Relaxed structures: C2/m Nb6C5(021) on F-43m ZnSe(110)

3 cells of Nb6C5(021) on 5 of ZnSe(110), with [1-12] along [1-1-2]; the film is strained by +0.2% and −2.3% in the plane and +0.7% along its normal. The learned potential PET-MAD placed the film on the substrate, for up to three pairs of terminations. DFT then relaxed up to 6 Å on each side of the interface, with the rest of the substrate held and the rest of the film rigid, and the same atoms of each slab alone.

The interface (60 C, 72 Nb, 50 Se and 50 Zn atoms), relaxed in r2SCAN+rVV10:
232
Lattice="3.9914 5.6447 0 -11.9743 11.2894 0 0 0 46.08" pbc="T T F"
Se -3.995 4.357 6.574
Se -0.003 4.356 6.574
Se -7.986 10.001 6.574
Se -3.995 10.001 6.574
Se -7.986 15.646 6.574
Zn -2 3.236 7.206
Zn 1.991 3.236 7.206
Zn -5.992 8.88 7.206
Zn -2 8.881 7.206
Zn -5.992 14.525 7.206
Zn -3.991 5.633 8.643
Zn 0.001 5.633 8.643
Zn -7.982 11.277 8.643
Zn -3.991 11.277 8.643
Zn -7.982 16.922 8.643
Se -5.988 7.052 8.744
Se -1.996 7.052 8.744
Se 1.995 7.052 8.744
Se -9.979 12.697 8.744
Se -5.988 12.697 8.744
Zn -1.994 2.833 10.742
Zn 1.997 2.833 10.742
Se -3.991 4.252 10.699
Se 0.001 4.252 10.699
Zn -5.986 8.478 10.742
Zn -1.994 8.478 10.742
Se -7.982 9.897 10.699
Se -3.991 9.897 10.699
Zn -5.986 14.122 10.742
Se -7.982 15.541 10.699
Zn 0 0 12.712
Zn -3.991 5.645 12.712
Zn 0 5.645 12.712
Se -5.987 7.056 12.712
Se -1.996 7.056 12.712
Se 1.996 7.056 12.712
Zn -7.983 11.289 12.712
Zn -3.991 11.289 12.712
Se -9.979 12.701 12.712
Se -5.987 12.701 12.712
Zn -1.996 2.822 14.708
Zn 1.996 2.822 14.708
Se -3.991 4.234 14.708
Se 0 4.234 14.708
Zn -5.987 8.467 14.708
Zn -1.996 8.467 14.708
Se -7.983 9.878 14.708
Se -3.991 9.878 14.708
Zn -5.987 14.112 14.708
Se -7.983 15.523 14.708
Zn 0 0 16.703
Zn -3.991 5.645 16.703
Zn 0 5.645 16.703
Se -5.987 7.056 16.703
Se -1.996 7.056 16.703
Se 1.996 7.056 16.703
Zn -7.983 11.289 16.703
Zn -3.991 11.289 16.703
Se -9.979 12.701 16.703
Se -5.987 12.701 16.703
Zn -1.996 2.822 18.699
Zn 1.996 2.822 18.699
Se -3.991 4.234 18.699
Se 0 4.234 18.699
Zn -5.987 8.467 18.699
Zn -1.996 8.467 18.699
Se -7.983 9.878 18.699
Se -3.991 9.878 18.699
Zn -5.987 14.112 18.699
Se -7.983 15.523 18.699
Zn -0.024 0.127 20.576
Se -5.903 7.017 20.589
Se -9.949 12.686 20.622
Se -5.894 12.65 20.636
Zn -0.088 5.697 20.684
Se 1.946 7.074 20.714
Zn -7.923 11.3 20.71
Zn -3.881 11.252 20.736
Zn -3.955 5.51 20.824
Se -2.062 7.083 20.819
Zn 2.001 3.046 22.328
Zn -5.994 8.782 22.272
Se -7.873 15.544 22.422
Zn -5.883 14.132 22.54
Zn -1.866 2.712 22.78
Se -0.021 4.326 22.758
Se -3.932 9.94 22.813
Se -8.004 10.043 22.768
Se -3.96 4.062 22.891
Zn -2.022 8.315 23.005
Se -6.139 7.216 24.034
Se -6.284 12.937 24.602
Zn -4.205 11.669 24.7
Se -1.211 1.246 24.802
Zn -4.624 5.556 24.819
Se -9.731 13.813 24.787
Zn -8.207 15.902 24.77
Zn 0.04 3.556 25.204
Se -2.02 6.822 25.155
Zn -6.97 10.608 25.192
Nb -2.747 4.483 26.43
Nb -10.64 12.001 26.434
Nb -6.672 8.144 26.45
C -3.397 11.832 26.608
C -7.297 15.711 26.55
C 0.597 8.239 26.663
C -0.749 4.072 27.002
Nb -0.03 6.24 26.969
Nb -7.93 13.659 26.956
C -4.801 7.802 27.138
Nb -4.029 9.892 27.067
C -8.732 11.556 27.075
Nb -1.454 1.982 27.447
Nb -9.348 9.48 27.388
Nb -5.442 5.693 27.482
C 1.837 5.575 27.706
C -2.172 9.332 27.742
C -6.121 13.089 27.759
Nb -2.937 7.283 28.044
Nb 1.087 3.534 28.109
Nb -6.912 11.009 28.111
C 0.52 1.387 28.275
C -3.471 5.146 28.277
C -7.486 8.917 28.349
Nb -8.3 16.297 28.517
Nb -0.307 8.786 28.58
Nb -4.319 12.542 28.57
C -0.85 6.653 28.863
C -4.844 10.396 28.934
C -8.827 14.183 28.881
Nb -1.508 4.632 29.147
Nb -5.541 8.386 29.209
Nb -9.5 12.176 29.164
Nb 1.125 6.038 29.855
Nb -2.886 9.775 29.877
Nb -6.884 13.561 29.852
C 0.459 4.016 30.062
C -3.542 7.772 30.088
C -7.535 11.544 30.088
Nb -0.134 1.901 30.387
Nb -4.126 5.668 30.384
Nb -8.134 9.43 30.42
C 3.093 5.511 30.645
C -0.909 9.27 30.673
C -4.905 13.037 30.665
Nb -1.507 7.189 30.829
Nb -9.486 14.73 30.832
Nb -5.514 10.966 30.868
C -2.262 5.121 31.22
C -10.253 12.652 31.234
C -6.268 8.896 31.259
Nb -3.011 3.051 31.635
Nb -6.997 6.816 31.639
Nb -10.995 10.579 31.637
C 0.369 6.62 31.838
C -3.623 10.384 31.838
C -7.614 14.147 31.838
Nb -0.401 4.585 32.07
Nb -4.393 8.349 32.07
Nb -8.384 12.112 32.07
C -0.975 2.476 32.414
C -4.967 6.239 32.414
C -8.958 10.002 32.414
Nb 2.343 6.121 32.656
Nb -1.648 9.884 32.656
Nb -5.64 13.648 32.656
Nb 0.979 1.835 33.34
Nb -3.012 5.598 33.34
Nb -7.004 9.361 33.34
C -3.686 3.6 33.581
C -7.677 7.363 33.581
C -11.669 11.126 33.581
Nb -0.27 7.136 33.923
Nb -4.262 10.899 33.923
Nb -8.253 14.662 33.923
C -1.037 5.099 34.157
C -5.029 8.862 34.157
C -9.02 12.625 34.157
Nb -1.657 3.018 34.375
Nb -5.649 6.781 34.375
Nb -9.64 10.544 34.375
C 1.605 6.581 34.743
C -2.387 10.344 34.743
C -6.378 14.107 34.743
Nb 0.858 4.516 35.135
Nb -3.133 8.279 35.135
Nb -7.124 12.042 35.135
C 0.235 2.439 35.34
C -3.756 6.202 35.34
C -7.748 9.966 35.34
Nb 3.48 6.04 35.602
Nb -0.511 9.803 35.602
Nb -4.503 13.566 35.602
C -1.109 7.69 35.939
C -5.1 11.453 35.939
C -9.091 15.217 35.939
Nb -1.794 5.668 36.121
Nb -5.786 9.431 36.121
Nb -9.777 13.194 36.121
Nb 0.87 7.065 36.783
Nb -3.121 10.828 36.783
Nb -7.113 14.591 36.783
C 0.175 5.037 37.1
C -3.816 8.8 37.1
C -7.808 12.563 37.1
Nb -0.37 2.921 37.431
Nb -4.362 6.684 37.431
Nb -8.353 10.447 37.431
C 2.792 6.56 37.725
C -1.2 10.323 37.725
C -5.191 14.086 37.725
Nb 2.252 4.403 37.892
Nb -1.74 8.166 37.892
Nb -5.731 11.93 37.892
C 1.468 2.376 38.306
C -2.524 6.139 38.306
C -6.515 9.902 38.306
Nb -3.231 4.073 38.422
Nb -7.223 7.836 38.422
Nb -11.214 11.6 38.422
Nb -0.665 5.53 38.941
C 0.105 7.65 38.94
Nb -4.657 9.293 38.941
C -3.886 11.413 38.94
Nb -8.648 13.056 38.941
C -7.878 15.177 38.94
C -1.365 3.536 39.362
C -5.357 7.299 39.362
C -9.348 11.062 39.362
Nb 2.006 7.282 39.55
Nb -1.985 11.045 39.55
Nb -5.977 14.808 39.55

The strained slab of C2/m Nb6C5(021) alone (60 C and 72 Nb atoms), relaxed in r2SCAN+rVV10:
132
Lattice="3.9914 5.6447 0 -11.9743 11.2894 0 0 0 26.88" pbc="T T F"
Nb -2.671 4.464 6.907
Nb -6.662 8.227 6.907
Nb -10.654 11.99 6.907
C 0.721 8.195 7.03
C -3.27 11.958 7.03
C -7.262 15.721 7.03
C -0.742 4.1 7.478
Nb 0.028 6.209 7.508
C -4.734 7.863 7.478
Nb -3.963 9.972 7.508
C -8.725 11.626 7.478
Nb -7.955 13.736 7.508
Nb -1.369 2.019 7.904
Nb -5.361 5.782 7.903
Nb -9.352 9.545 7.903
C 1.874 5.616 8.156
C -2.117 9.379 8.156
C -6.109 13.143 8.156
Nb 1.093 3.567 8.531
Nb -2.898 7.33 8.531
Nb -6.889 11.094 8.531
C 0.543 1.429 8.743
C -3.449 5.192 8.743
C -7.44 8.955 8.743
Nb -0.266 8.809 8.991
Nb -4.258 12.572 8.991
Nb -8.249 16.335 8.991
C -0.828 6.697 9.351
C -4.819 10.46 9.351
C -8.811 14.223 9.351
Nb -1.498 4.677 9.624
Nb -5.49 8.44 9.624
Nb -9.481 12.204 9.624
Nb 1.145 6.083 10.317
Nb -2.846 9.846 10.317
Nb -6.838 13.609 10.317
C 0.486 4.06 10.518
C -3.505 7.824 10.518
C -7.497 11.587 10.518
Nb -0.111 1.945 10.842
Nb -4.102 5.708 10.842
Nb -8.094 9.471 10.842
C 3.115 5.556 11.098
C -0.876 9.319 11.098
C -4.868 13.083 11.098
Nb -1.486 7.249 11.292
Nb -5.478 11.012 11.292
Nb -9.469 14.775 11.292
C -2.24 5.168 11.679
C -6.231 8.931 11.679
C -10.223 12.694 11.679
Nb -2.982 3.093 12.074
Nb -6.974 6.857 12.074
Nb -10.965 10.62 12.074
C 0.399 6.661 12.283
C -3.592 10.424 12.283
C -7.584 14.187 12.283
Nb -0.371 4.626 12.514
Nb -4.362 8.389 12.514
Nb -8.354 12.152 12.514
C -0.945 2.516 12.858
C -4.936 6.28 12.858
C -8.928 10.043 12.858
Nb 2.373 6.162 13.1
Nb -1.618 9.925 13.1
Nb -5.609 13.688 13.1
Nb 1.009 1.875 13.784
Nb -2.982 5.638 13.784
Nb -6.973 9.401 13.784
C -3.655 3.64 14.026
C -7.647 7.403 14.026
C -11.638 11.166 14.026
Nb -0.24 7.177 14.368
Nb -4.231 10.94 14.368
Nb -8.223 14.703 14.368
C -1.007 5.139 14.601
C -4.998 8.902 14.601
C -8.989 12.666 14.601
Nb -1.627 3.058 14.819
Nb -5.618 6.821 14.819
Nb -9.61 10.585 14.819
C 1.635 6.622 15.187
C -2.356 10.385 15.187
C -6.348 14.148 15.187
Nb 0.889 4.556 15.579
Nb -3.103 8.319 15.579
Nb -7.094 12.083 15.579
C 0.266 2.48 15.784
C -3.726 6.243 15.784
C -7.717 10.006 15.784
Nb 3.51 6.08 16.047
Nb -0.481 9.843 16.047
Nb -4.472 13.606 16.047
C -1.078 7.731 16.383
C -5.069 11.494 16.383
C -9.061 15.257 16.383
Nb -1.764 5.708 16.566
Nb -5.755 9.472 16.566
Nb -9.747 13.235 16.566
Nb 0.901 7.106 17.227
Nb -3.091 10.869 17.227
Nb -7.082 14.632 17.227
C 0.206 5.077 17.545
C -3.786 8.84 17.545
C -7.777 12.603 17.545
Nb -0.34 2.961 17.875
Nb -4.331 6.724 17.875
Nb -8.323 10.487 17.875
C 2.822 6.601 18.169
C -1.169 10.364 18.169
C -5.161 14.127 18.169
Nb 2.282 4.444 18.336
Nb -1.709 8.207 18.336
Nb -5.701 11.97 18.336
C 1.498 2.417 18.75
C -2.493 6.18 18.75
C -6.485 9.943 18.75
Nb -3.201 4.114 18.867
Nb -7.192 7.877 18.867
Nb -11.184 11.64 18.867
Nb -0.635 5.571 19.385
C 0.136 7.691 19.384
Nb -4.626 9.334 19.385
C -3.856 11.454 19.384
Nb -8.618 13.097 19.385
C -7.847 15.217 19.384
C -1.335 3.576 19.806
C -5.326 7.339 19.806
C -9.318 11.102 19.806
Nb 2.036 7.322 19.994
Nb -1.955 11.085 19.994
Nb -5.946 14.849 19.994

The interface (60 C, 72 Nb, 50 Se and 50 Zn atoms), relaxed in r2SCAN+rVV10:
232
Lattice="3.9914 5.6447 0 -11.9743 11.2894 0 0 0 48" pbc="T T F"
Se -3.995 4.357 7.408
Se -0.003 4.356 7.408
Se -7.986 10.001 7.408
Se -3.995 10.001 7.408
Se -7.986 15.646 7.408
Zn -2 3.236 8.041
Zn 1.991 3.236 8.041
Zn -5.992 8.88 8.041
Zn -2 8.881 8.041
Zn -5.992 14.525 8.041
Zn -3.991 5.633 9.477
Zn 0.001 5.633 9.477
Zn -7.982 11.277 9.477
Zn -3.991 11.277 9.477
Zn -7.982 16.922 9.477
Se -5.988 7.052 9.578
Se -1.996 7.052 9.578
Se 1.995 7.052 9.578
Se -9.979 12.697 9.578
Se -5.988 12.697 9.578
Se -3.991 4.252 11.533
Se 0.001 4.252 11.533
Se -7.982 9.897 11.533
Se -3.991 9.897 11.533
Se -7.982 15.541 11.533
Zn -1.994 2.833 11.577
Zn 1.997 2.833 11.577
Zn -5.986 8.478 11.577
Zn -1.994 8.478 11.577
Zn -5.986 14.122 11.577
Zn 0 0 13.547
Zn -3.991 5.645 13.547
Zn 0 5.645 13.547
Se -5.987 7.056 13.547
Se -1.996 7.056 13.547
Se 1.996 7.056 13.547
Zn -7.983 11.289 13.547
Zn -3.991 11.289 13.547
Se -9.979 12.701 13.547
Se -5.987 12.701 13.547
Zn -1.996 2.822 15.542
Zn 1.996 2.822 15.542
Se -3.991 4.234 15.542
Se 0 4.234 15.542
Zn -5.987 8.467 15.542
Zn -1.996 8.467 15.542
Se -7.983 9.878 15.542
Se -3.991 9.878 15.542
Zn -5.987 14.112 15.542
Se -7.983 15.523 15.542
Zn 0 0 17.538
Zn -3.991 5.645 17.538
Zn 0 5.645 17.538
Se -5.987 7.056 17.538
Se -1.996 7.056 17.538
Se 1.996 7.056 17.538
Zn -7.983 11.289 17.538
Zn -3.991 11.289 17.538
Se -9.979 12.701 17.538
Se -5.987 12.701 17.538
Zn -1.996 2.822 19.534
Zn 1.996 2.822 19.534
Se -3.991 4.234 19.534
Se 0 4.234 19.534
Zn -5.987 8.467 19.534
Zn -1.996 8.467 19.534
Se -7.983 9.878 19.534
Se -3.991 9.878 19.534
Zn -5.987 14.112 19.534
Se -7.983 15.523 19.534
Zn -4.017 5.714 21.448
Se -6.085 6.965 21.449
Se -1.959 7.004 21.464
Zn -11.895 11.338 21.528
Zn -4.128 11.266 21.537
Se -6.08 12.678 21.519
Zn 0.056 5.613 21.562
Se 2.021 7.075 21.554
Zn -8.022 11.16 21.646
Se -9.907 12.779 21.592
Zn -2.016 8.511 23.336
Zn 2.2 3.144 23.388
Se -4.018 4.277 23.396
Zn -6.285 8.352 23.394
Se -4.139 9.622 23.375
Zn -6.085 14.183 23.45
Zn -1.966 2.896 23.498
Se 0.041 4.27 23.626
Se -7.861 15.847 23.642
Se -8.092 9.853 23.688
Se -6.153 12.214 25.197
Se -1.989 7.1 25.347
Zn -3.986 5.53 25.43
Se -6.34 6.604 25.353
Zn -4.533 10.348 25.626
Se 1.487 7.576 25.691
Zn 0.019 5.508 25.825
Se -9.143 14.034 25.97
Zn -9.958 11.822 26.634
Zn -5.854 8.567 26.749
Nb 3.486 5.009 27.231
Nb -0.49 8.707 27.189
Nb -4.473 12.693 27.196
C -3.792 5.011 27.349
C 0.247 1.306 27.389
C -7.76 8.998 27.386
Nb -7.192 11.077 27.442
Nb 0.826 3.402 27.635
Nb -3.09 7.155 27.791
C -2.392 9.246 27.904
C 1.636 5.418 27.983
C -6.356 13.069 28.011
Nb -1.631 1.934 28.279
Nb -5.662 5.671 28.311
Nb -9.612 9.514 28.353
C -1.014 3.988 28.459
C -4.959 7.757 28.511
C -8.935 11.571 28.528
Nb -0.235 5.928 28.841
Nb -4.205 9.787 28.751
Nb -8.184 13.549 28.834
C 0.323 8.139 29.052
C -3.672 11.967 29.066
C -7.653 15.722 29.102
Nb -2.946 4.557 29.31
Nb -6.92 8.344 29.412
Nb -10.943 12.108 29.42
Nb -1.626 8.765 30.029
Nb -5.585 12.572 30.043
Nb 2.392 5.029 30.067
C -0.952 1.383 30.304
C -4.964 5.154 30.26
C -8.925 8.944 30.291
Nb -4.336 7.263 30.637
Nb -0.371 3.471 30.663
Nb -8.336 11.043 30.68
C -3.59 9.321 30.85
C 0.403 5.542 30.859
C -7.569 13.083 30.869
Nb 0.999 7.636 31.021
Nb -2.991 11.406 31.029
Nb -6.969 15.169 31.064
C -2.228 4.045 31.439
C -6.214 7.816 31.46
C -10.198 11.585 31.478
Nb -1.486 6.133 31.831
Nb -5.481 9.901 31.825
Nb -9.473 13.665 31.846
C -0.873 8.214 32.043
C 3.123 4.449 32.057
C -4.856 11.974 32.056
Nb -4.082 4.599 32.248
Nb -0.091 0.84 32.289
Nb -8.078 8.367 32.284
C 0.472 2.956 32.627
C -3.519 6.719 32.627
C -7.511 10.482 32.627
Nb 1.145 4.955 32.869
Nb -2.846 8.718 32.869
Nb -6.838 12.481 32.869
Nb -1.482 3.597 33.554
Nb -5.474 7.36 33.554
Nb -9.465 11.123 33.554
C -0.809 5.595 33.795
C -4.8 9.358 33.795
C -8.792 13.121 33.795
Nb -0.233 7.704 34.137
Nb -4.224 11.467 34.137
Nb -8.216 15.23 34.137
C -3.458 4.096 34.37
C -7.449 7.859 34.37
C -11.441 11.622 34.37
Nb 1.154 2.414 34.589
Nb -2.837 6.177 34.589
Nb -6.829 9.94 34.589
C 1.894 4.488 34.966
C -2.097 8.251 34.966
C -6.088 12.014 34.966
Nb 2.629 6.558 35.334
Nb -1.363 10.321 35.334
Nb -5.354 14.085 35.334
C -0.746 3.004 35.542
C -4.737 6.767 35.542
C -8.729 10.53 35.542
Nb 0.023 5.04 35.812
Nb -3.968 8.803 35.812
Nb -7.959 12.567 35.812
C 0.601 7.152 36.147
C -3.39 10.915 36.147
C -7.382 14.678 36.147
Nb -2.695 3.512 36.371
Nb -6.686 7.275 36.371
Nb -10.678 11.038 36.371
Nb 2.624 4.014 37.001
Nb -1.367 7.777 37.001
Nb -5.359 11.54 37.001
C 3.321 6.027 37.284
C -0.67 9.79 37.284
C -4.662 13.554 37.284
Nb -0.101 2.516 37.581
Nb -4.093 6.279 37.581
Nb -8.084 10.042 37.581
C 0.652 4.542 37.929
C -3.34 8.305 37.929
C -7.331 12.069 37.929
Nb 1.237 6.641 38.114
Nb -2.754 10.404 38.114
Nb -6.745 14.167 38.114
C -1.956 3.063 38.51
C -5.948 6.826 38.51
C -9.939 10.589 38.51
Nb -1.245 5.147 38.993
Nb -5.237 8.91 38.993
Nb -9.228 12.673 38.993
Nb 0.086 9.295 39.141
Nb -3.906 13.059 39.141
Nb -7.897 16.822 39.141
C -0.58 7.228 39.171
C -4.572 10.991 39.171
C -8.563 14.754 39.171
C 0.713 1.925 39.706
C -3.278 5.688 39.706
C -7.27 9.451 39.706
Nb 1.395 3.926 39.79
Nb -2.596 7.689 39.79
Nb -6.587 11.452 39.79
Nb -1.123 2.495 40.39
Nb -5.114 6.259 40.39
Nb -9.106 10.022 40.39
C -0.475 4.311 40.737
C -4.466 8.074 40.737
C -8.458 11.838 40.737

The strained slab of C2/m Nb6C5(021) alone (60 C and 72 Nb atoms), relaxed in r2SCAN+rVV10:
132
Lattice="3.9914 5.6447 0 -11.9743 11.2894 0 0 0 26.88" pbc="T T F"
Nb 3.266 4.876 6.708
Nb -0.726 8.639 6.708
Nb -4.717 12.402 6.708
C -0.086 1.16 6.814
C -4.077 4.923 6.814
C -8.069 8.686 6.814
C 1.374 5.264 7.306
C -2.618 9.027 7.306
C -6.609 12.79 7.306
Nb 0.683 3.137 7.353
Nb -3.308 6.9 7.353
Nb -7.3 10.663 7.353
Nb 2.099 7.358 7.806
Nb -1.893 11.121 7.806
Nb -5.884 14.884 7.806
C -1.203 3.79 7.945
C -5.195 7.553 7.945
C -9.186 11.316 7.945
Nb -0.453 5.77 8.291
Nb -4.445 9.533 8.291
Nb -8.436 13.296 8.291
C 0.082 7.965 8.528
C -3.91 11.728 8.528
C -7.901 15.492 8.528
Nb -3.142 4.364 8.793
Nb -7.134 8.127 8.793
Nb -11.125 11.89 8.793
Nb 2.134 4.828 9.503
Nb -1.857 8.591 9.503
Nb -5.849 12.354 9.503
C -1.195 1.198 9.737
C -5.187 4.962 9.737
C -9.178 8.725 9.737
Nb -0.575 3.284 10.107
Nb -4.566 7.047 10.107
Nb -8.557 10.81 10.107
C 0.158 5.371 10.305
C -3.833 9.134 10.305
C -7.825 12.898 10.305
Nb 0.747 7.463 10.5
Nb -3.244 11.226 10.5
Nb -7.236 14.989 10.5
C -2.481 3.862 10.902
C -6.473 7.625 10.902
C -10.464 11.388 10.902
Nb -1.745 5.943 11.285
Nb -5.737 9.706 11.285
Nb -9.728 13.47 11.285
C 2.869 4.263 11.495
C -1.122 8.027 11.495
C -5.113 11.79 11.495
Nb -0.342 0.65 11.728
Nb -4.333 4.413 11.728
Nb -8.325 8.177 11.728
C 0.228 2.766 12.077
C -3.764 6.529 12.077
C -7.755 10.292 12.077
Nb 0.901 4.765 12.319
Nb -3.091 8.528 12.319
Nb -7.082 12.291 12.319
Nb -1.727 3.407 13.004
Nb -5.718 7.17 13.004
Nb -9.709 10.934 13.004
C -1.053 5.405 13.245
C -5.045 9.168 13.245
C -9.036 12.931 13.245
Nb -0.477 7.514 13.587
Nb -4.469 11.277 13.587
Nb -8.46 15.04 13.587
C -3.702 3.906 13.82
C -7.693 7.669 13.82
C -11.685 11.432 13.82
Nb 0.91 2.224 14.039
Nb -3.082 5.987 14.039
Nb -7.073 9.75 14.039
C 1.65 4.298 14.416
C -2.341 8.061 14.416
C -6.333 11.824 14.416
Nb 2.385 6.368 14.785
Nb -1.607 10.132 14.785
Nb -5.598 13.895 14.785
C -0.99 2.814 14.992
C -4.982 6.577 14.992
C -8.973 10.34 14.992
Nb -0.221 4.85 15.262
Nb -4.212 8.614 15.262
Nb -8.204 12.377 15.262
C 0.357 6.962 15.597
C -3.635 10.725 15.597
C -7.626 14.488 15.597
Nb -2.939 3.322 15.821
Nb -6.931 7.085 15.821
Nb -10.922 10.848 15.821
Nb 2.38 3.824 16.451
Nb -1.612 7.587 16.451
Nb -5.603 11.351 16.451
C 3.077 5.837 16.734
C -0.915 9.601 16.734
C -4.906 13.364 16.734
Nb -0.345 2.326 17.031
Nb -4.337 6.089 17.031
Nb -8.328 9.852 17.031
C 0.407 4.352 17.379
C -3.584 8.115 17.379
C -7.576 11.879 17.379
Nb 0.993 6.451 17.564
Nb -2.998 10.214 17.564
Nb -6.99 13.977 17.564
C -2.201 2.873 17.96
C -6.192 6.636 17.96
C -10.184 10.399 17.96
Nb -1.489 4.957 18.443
Nb -5.481 8.72 18.443
Nb -9.472 12.483 18.443
C -0.825 7.038 18.621
Nb -0.159 9.105 18.591
C -4.816 10.801 18.621
Nb -4.15 12.869 18.591
C -8.808 14.565 18.621
Nb -8.142 16.632 18.591
C 0.469 1.735 19.156
Nb 1.151 3.736 19.24
C -3.522 5.498 19.156
Nb -2.84 7.499 19.24
C -7.514 9.261 19.156
Nb -6.832 11.262 19.24
Nb -1.367 2.306 19.84
Nb -5.359 6.069 19.84
Nb -9.35 9.832 19.84
C -0.719 4.121 20.187
C -4.711 7.885 20.187
C -8.702 11.648 20.187
